Relaxed structures from a DFT study of Na on In's site in In2O3 (Ia-3); on the In site with 6 O at a mean 2.18 Å

They can include metastable forms, forms that only their symmetry keeps from distorting, and reference structures, such as a clean host or a free molecule. Many lattices were held, and may come from another functional. Learned potentials proposed many of the starting structures, and made any amorphous part.

A supercell with the defect (63 In, 1 Na and 96 O atoms, charge -1, net moment 1 μB), relaxed in HSE06:
160
Lattice="0 -10.157 -10.157 0 -10.157 10.157 -10.157 0 10.157" pbc="T T T"
In -2.182 -10.144 -7.64
In -0.027 -7.616 -7.29
O -0.963 -11.583 -6.358
O -1.412 -8.816 -5.995
In -2.535 -12.343 -5.068
In -0.003 -10.151 -5.065
O -1.421 -13.893 -4.098
O -3.663 -8.811 -4.098
O -4.098 -11.577 -3.733
O -0.969 -6.496 -3.728
O -1.339 -11.124 -3.624
In -0.001 -12.69 -2.88
In -2.177 -15.242 -2.525
In -2.888 -10.155 -2.532
In -2.196 -5.074 -2.538
In -5.055 -12.704 -2.204
In -0.006 -7.616 -2.193
O -3.725 -14.264 -1.42
O -6.367 -11.135 -1.438
O -1.346 -9.185 -1.416
O -0.967 -13.784 -1.334
O -4.115 -8.736 -1.34
O -0.976 -3.661 -1.34
O -3.649 -11.499 -0.955
O -1.427 -6.429 -0.976
O -1.416 -16.528 -0.948
In -7.615 -12.401 -0.097
In -2.531 -13.039 0.003
In -5.095 -10.162 -0.008
In 0.001 -10.154 0.002
In -2.544 -7.968 -0.003
In -5.079 -5.079 -0.002
In -0.004 -5.078 -0.016
In -2.544 -2.874 0.013
O -3.662 -16.579 0.965
O -1.417 -11.493 0.971
O -6.494 -8.827 0.996
O -3.663 -6.439 0.968
O -1.493 -1.445 1.108
O -4.12 -13.802 1.342
O -6.152 -11.607 1.34
O -0.976 -8.728 1.341
O -1.076 -18.817 1.417
O -1.35 -14.255 1.431
O -3.746 -9.206 1.418
O -6.42 -6.06 1.413
O -1.356 -4.2 1.412
O -4.117 -3.678 1.352
O -8.786 -11.239 1.642
In -5.074 -7.614 2.191
In -0.121 -2.617 2.246
In -2.889 -15.243 2.535
In -2.197 -10.159 2.539
In -2.899 -5.1 2.547
In -7.208 -10.118 2.599
In -5.091 -12.705 2.885
In -0.002 -7.615 2.884
In -5.064 -2.531 2.882
O -3.747 -11.134 3.645
O -8.808 -9.191 3.644
O -4.116 -16.658 3.734
O -1.355 -16.192 3.671
O -6.434 -14.26 3.664
O -9.204 -13.839 3.743
O -0.981 -11.583 3.727
O -4.107 -6.504 3.739
O -1.346 -6.056 3.671
O -6.418 -4.114 3.652
O -3.728 -0.961 3.666
O -6.025 -8.714 3.761
O -3.665 -13.894 4.109
O -6.479 -11.499 4.129
O -1.432 -8.818 4.1
O -8.745 -6.431 4.105
O -3.649 -3.733 4.11
In -2.54 -17.431 5.084
In -10.153 -15.251 5.099
In -5.082 -15.242 5.083
In -0.002 -15.237 5.076
In -7.625 -13.039 5.081
In -2.535 -12.357 5.081
In -5.063 -10.158 5.098
In -0.002 -10.162 5.07
In -7.627 -7.955 5.085
In -2.527 -7.275 5.098
In -5.068 -5.075 5.078
In -7.615 -2.884 5.068
O -6.506 -16.579 6.045
O -3.667 -8.807 6.038
O -6.494 -6.423 6.043
O -1.417 -13.896 6.05
O -8.729 -11.494 6.051
O -6.045 -13.811 6.423
O -4.098 -11.577 6.423
O -9.182 -8.73 6.427
O -0.956 -6.497 6.432
O -6.04 -3.656 6.414
O -6.422 -19.356 6.489
O -3.736 -16.206 6.501
O -8.808 -14.252 6.497
O -1.34 -11.144 6.492
O -6.43 -9.186 6.496
O -3.73 -6.045 6.505
O -8.803 -4.125 6.482
In -5.093 -17.782 7.27
In -5.077 -7.62 7.275
In -7.271 -15.23 7.621
In -7.961 -10.154 7.621
In -2.869 -10.137 7.621
In -7.269 -5.085 7.602
In -10.138 -17.801 7.981
In -5.071 -12.69 7.966
O -1.425 -9.054 8.624
O -8.814 -16.154 8.736
O -3.733 -14.263 8.742
O -6.427 -11.129 8.732
O -8.815 -6.041 8.734
O -9.063 -1.523 8.749
O -6.033 -16.644 8.808
O -9.182 -11.568 8.815
O -4.16 -8.737 8.818
O -6.06 -6.501 8.807
O -8.626 -18.904 9.072
O -6.493 -13.884 9.188
O -3.659 -11.498 9.18
O -8.744 -8.804 9.186
O -6.476 -3.768 9.167
In -7.623 -17.438 10.135
Na -0.056 -10.167 10.084
In -2.507 -7.977 10.147
In -5.063 -5.096 10.149
In -10.151 -15.226 10.159
In -7.616 -12.35 10.157
In -5.085 -10.15 10.152
In -7.619 -7.267 10.157
O -8.733 -13.883 11.131
O -6.526 -8.81 11.128
O -8.748 -3.689 11.144
O -9.174 -16.647 11.501
O -6.051 -11.581 11.497
O -9.187 -6.482 11.496
O -8.815 -11.127 11.575
O -3.779 -9.198 11.577
O -6.425 -6.04 11.577
In -5.076 -7.627 12.342
In -10.155 -12.696 12.352
In -7.961 -15.244 12.69
In -7.273 -10.156 12.692
In -7.967 -5.074 12.698
O -8.823 -9.186 13.784
O -9.185 -13.821 13.884
O -6.055 -8.734 13.89
O -6.49 -11.504 14.254
O -8.733 -6.426 14.259
In -5.077 -10.155 15.231
In -7.627 -7.975 15.235
O -8.735 -11.502 16.16
O -9.198 -8.739 16.529
In -10.137 -12.696 17.432
In -7.976 -10.161 17.788
